Relaxed surfaces of TaNi2Te3 (P21/m)

Miller indices refer to the conventional cell with roughly a = 7.4 Å, b = 3.7 Å, c = 9.9 Å, beta = 106.8°. A slab's termination, or an adsorbate's site, needn't be the most stable one. Unless it was free, the lattice is the bulk crystal's, which may come from another functional.

A (10-1) slab (8 Ni, 4 Ta and 12 Te atoms), relaxed in RPBE:
24
Lattice="3.6596 0 0 0 10.5545 0 0 0 25.7547" pbc="T T F"
Te 2.745 7.643 6.113
Te 0.915 4.099 6.152
Te 0.915 0.536 6.334
Ni 0.915 6.367 7.364
Ta 0.915 8.917 8.005
Ni 2.745 0.498 8.125
Ni 0.915 2.444 8.117
Ta 2.745 4.58 8.241
Ni 2.745 7.13 8.881
Te 2.745 2.405 9.909
Te 0.915 5.854 10.131
Te 2.745 9.398 10.092
Te 2.745 4.701 15.624
Te 0.915 1.157 15.663
Te 0.915 8.149 15.846
Ni 0.915 3.424 16.874
Ta 0.915 5.974 17.514
Ni 2.745 8.111 17.637
Ni 0.915 10.057 17.629
Ta 2.745 1.638 17.75
Ni 2.745 4.187 18.391
Te 2.745 10.018 19.42
Te 0.915 2.912 19.642
Te 2.745 6.455 19.603

A (10-1) slab with H added as an adsorbate (1 H, 16 Ni, 8 Ta and 24 Te atoms), relaxed in RPBE with the first 30 atoms held:
49
Lattice="7.3192 0 0 0 10.5545 0 0 0 25.7547" pbc="T T F"
Te 0.915 4.099 4.902
Te 4.575 4.099 4.902
Te 2.745 7.643 4.863
Te 6.404 7.643 4.863
Te 0.915 0.536 5.084
Te 4.575 0.536 5.084
Ni 0.915 6.367 6.114
Ni 4.575 6.367 6.114
Ta 0.915 8.917 6.755
Ta 4.575 8.917 6.755
Ni 2.745 0.498 6.875
Ni 6.404 0.498 6.875
Ni 0.915 2.444 6.867
Ni 4.575 2.444 6.867
Ta 2.745 4.58 6.991
Ta 6.404 4.58 6.991
Ni 2.745 7.13 7.631
Ni 6.404 7.13 7.631
Te 2.745 2.405 8.659
Te 6.404 2.405 8.659
Te 2.745 9.398 8.842
Te 6.404 9.398 8.842
Te 0.915 5.854 8.881
Te 4.575 5.854 8.881
Te 0.915 1.157 14.413
Te 4.575 1.157 14.413
Te 2.745 4.701 14.374
Te 6.404 4.701 14.374
Te 0.915 8.149 14.596
Te 4.575 8.149 14.596
Ni 0.915 3.424 15.618
Ni 4.575 3.441 15.62
Ta 0.915 5.961 16.27
Ta 4.575 5.99 16.273
Ni 0.915 10.018 16.438
Ni 4.575 10.049 16.36
Ta 2.753 1.652 16.502
Ta 6.396 1.652 16.502
Ni 2.685 8.136 16.454
Ni 6.464 8.136 16.454
H 0.915 8.534 17.031
Ni 2.743 4.189 17.145
Ni 6.406 4.189 17.145
Te 2.822 10.086 18.218
Te 6.327 10.086 18.218
Te 0.915 2.907 18.391
Te 4.575 2.925 18.394
Te 2.752 6.442 18.374
Te 6.397 6.442 18.374

A (10-1) slab with H added as an adsorbate (1 H, 16 Ni, 8 Ta and 24 Te atoms), relaxed in RPBE with the first 30 atoms held:
49
Lattice="7.3192 0 0 0 10.5545 0 0 0 25.7547" pbc="T T F"
Te 0.915 4.099 4.902
Te 4.575 4.099 4.902
Te 2.745 7.643 4.863
Te 6.404 7.643 4.863
Te 0.915 0.536 5.084
Te 4.575 0.536 5.084
Ni 0.915 6.367 6.114
Ni 4.575 6.367 6.114
Ta 0.915 8.917 6.755
Ta 4.575 8.917 6.755
Ni 2.745 0.498 6.875
Ni 6.404 0.498 6.875
Ni 0.915 2.444 6.867
Ni 4.575 2.444 6.867
Ta 2.745 4.58 6.991
Ta 6.404 4.58 6.991
Ni 2.745 7.13 7.631
Ni 6.404 7.13 7.631
Te 2.745 2.405 8.659
Te 6.404 2.405 8.659
Te 2.745 9.398 8.842
Te 6.404 9.398 8.842
Te 0.915 5.854 8.881
Te 4.575 5.854 8.881
Te 0.915 1.157 14.413
Te 4.575 1.157 14.413
Te 2.745 4.701 14.374
Te 6.404 4.701 14.374
Te 0.915 8.149 14.596
Te 4.575 8.149 14.596
Ni 0.905 3.423 15.614
Ni 4.584 3.423 15.614
Ta 0.93 5.981 16.253
Ta 4.559 5.981 16.253
Ni 2.745 8.138 16.387
Ni 6.404 8.053 16.358
Ni 0.877 10.064 16.403
Ni 4.613 10.064 16.403
Ta 2.745 1.633 16.485
Ta 6.404 1.627 16.579
Ni 2.744 4.194 17.116
Ni 6.404 4.195 17.138
Te 6.405 9.8 18.171
Te 2.746 10.029 18.166
Te 6.403 6.432 18.349
Te 2.746 6.468 18.348
H 6.403 1.264 18.383
Te 0.938 2.967 18.39
Te 4.551 2.967 18.39

A (10-1) slab with S added as an adsorbate (16 Ni, 1 S, 8 Ta and 24 Te atoms), relaxed in RPBE with the first 30 atoms held:
49
Lattice="7.3192 0 0 0 10.5545 0 0 0 25.7547" pbc="T T F"
Te 0.915 4.099 4.902
Te 4.575 4.099 4.902
Te 2.745 7.643 4.863
Te 6.404 7.643 4.863
Te 0.915 0.536 5.084
Te 4.575 0.536 5.084
Ni 0.915 6.367 6.114
Ni 4.575 6.367 6.114
Ta 0.915 8.917 6.755
Ta 4.575 8.917 6.755
Ni 2.745 0.498 6.875
Ni 6.404 0.498 6.875
Ni 0.915 2.444 6.867
Ni 4.575 2.444 6.867
Ta 2.745 4.58 6.991
Ta 6.404 4.58 6.991
Ni 2.745 7.13 7.631
Ni 6.404 7.13 7.631
Te 2.745 2.405 8.659
Te 6.404 2.405 8.659
Te 2.745 9.398 8.842
Te 6.404 9.398 8.842
Te 0.915 5.854 8.881
Te 4.575 5.854 8.881
Te 0.915 1.157 14.413
Te 4.575 1.157 14.413
Te 2.745 4.701 14.374
Te 6.404 4.701 14.374
Te 0.915 8.149 14.596
Te 4.575 8.149 14.596
Ni 0.919 3.427 15.629
Ni 4.571 3.427 15.629
Ta 0.929 5.975 16.272
Ta 4.561 5.975 16.272
Ni 2.745 8.097 16.411
Ni 6.404 8.095 16.398
Ni 0.985 10.048 16.353
Ni 4.504 10.048 16.353
Ta 2.745 1.636 16.519
Ta 6.404 1.7 16.481
Ni 6.404 4.199 17.133
Ni 2.745 4.18 17.161
Te 6.404 10.014 18.042
Te 2.745 10.028 18.209
Te 0.902 2.902 18.403
Te 4.587 2.902 18.403
Te 2.745 6.448 18.374
Te 6.404 6.441 18.361
S 6.404 9.702 20.327

A (10-1) slab with S added as an adsorbate (16 Ni, 1 S, 8 Ta and 24 Te atoms), relaxed in RPBE with the first 30 atoms held:
49
Lattice="7.3192 0 0 0 10.5545 0 0 0 25.7547" pbc="T T F"
Te 0.915 4.099 4.902
Te 4.575 4.099 4.902
Te 2.745 7.643 4.863
Te 6.404 7.643 4.863
Te 0.915 0.536 5.084
Te 4.575 0.536 5.084
Ni 0.915 6.367 6.114
Ni 4.575 6.367 6.114
Ta 0.915 8.917 6.755
Ta 4.575 8.917 6.755
Ni 2.745 0.498 6.875
Ni 6.404 0.498 6.875
Ni 0.915 2.444 6.867
Ni 4.575 2.444 6.867
Ta 2.745 4.58 6.991
Ta 6.404 4.58 6.991
Ni 2.745 7.13 7.631
Ni 6.404 7.13 7.631
Te 2.745 2.405 8.659
Te 6.404 2.405 8.659
Te 2.745 9.398 8.842
Te 6.404 9.398 8.842
Te 0.915 5.854 8.881
Te 4.575 5.854 8.881
Te 0.915 1.157 14.413
Te 4.575 1.157 14.413
Te 2.745 4.701 14.374
Te 6.404 4.701 14.374
Te 0.915 8.149 14.596
Te 4.575 8.149 14.596
Ni 0.962 3.391 15.601
Ni 4.527 3.391 15.601
Ta 0.928 5.972 16.23
Ta 4.561 5.972 16.23
Ni 2.745 7.983 16.304
Ni 6.404 8.134 16.37
Ni 1.024 10.07 16.44
Ni 4.465 10.07 16.44
Ta 6.404 1.635 16.496
Ta 2.745 1.572 16.717
Ni 6.404 4.241 16.997
Ni 2.745 4.138 17.155
Te 6.404 10.026 18.142
Te 6.404 6.458 18.309
Te 2.745 9.581 18.268
Te 0.814 3.032 18.373
Te 4.675 3.032 18.373
Te 2.745 6.359 18.352
S 2.745 1.16 19.428

A (10-1) slab with S added as an adsorbate (16 Ni, 1 S, 8 Ta and 24 Te atoms), relaxed in RPBE with the first 30 atoms held:
49
Lattice="7.3192 0 0 0 10.5545 0 0 0 25.7547" pbc="T T F"
Te 0.915 4.099 4.902
Te 4.575 4.099 4.902
Te 2.745 7.643 4.863
Te 6.404 7.643 4.863
Te 0.915 0.536 5.084
Te 4.575 0.536 5.084
Ni 0.915 6.367 6.114
Ni 4.575 6.367 6.114
Ta 0.915 8.917 6.755
Ta 4.575 8.917 6.755
Ni 2.745 0.498 6.875
Ni 6.404 0.498 6.875
Ni 0.915 2.444 6.867
Ni 4.575 2.444 6.867
Ta 2.745 4.58 6.991
Ta 6.404 4.58 6.991
Ni 2.745 7.13 7.631
Ni 6.404 7.13 7.631
Te 2.745 2.405 8.659
Te 6.404 2.405 8.659
Te 2.745 9.398 8.842
Te 6.404 9.398 8.842
Te 0.915 5.854 8.881
Te 4.575 5.854 8.881
Te 0.915 1.157 14.413
Te 4.575 1.157 14.413
Te 2.745 4.701 14.374
Te 6.404 4.701 14.374
Te 0.915 8.149 14.596
Te 4.575 8.149 14.596
Ni 0.915 3.409 15.615
Ni 4.575 3.411 15.624
Ni 4.575 10.04 16.225
Ta 0.915 5.967 16.26
Ta 4.575 5.964 16.265
Ni 0.915 10.036 16.337
Ni 2.756 8.13 16.436
Ni 6.393 8.13 16.436
Ta 2.731 1.608 16.513
Ta 6.418 1.608 16.513
Ni 2.735 4.163 17.139
Ni 6.414 4.163 17.139
Te 2.822 10.005 18.221
Te 6.327 10.005 18.221
Te 0.915 2.856 18.394
Te 4.575 2.888 18.379
Te 2.736 6.42 18.356
Te 6.413 6.42 18.356
S 0.915 9.61 19.844
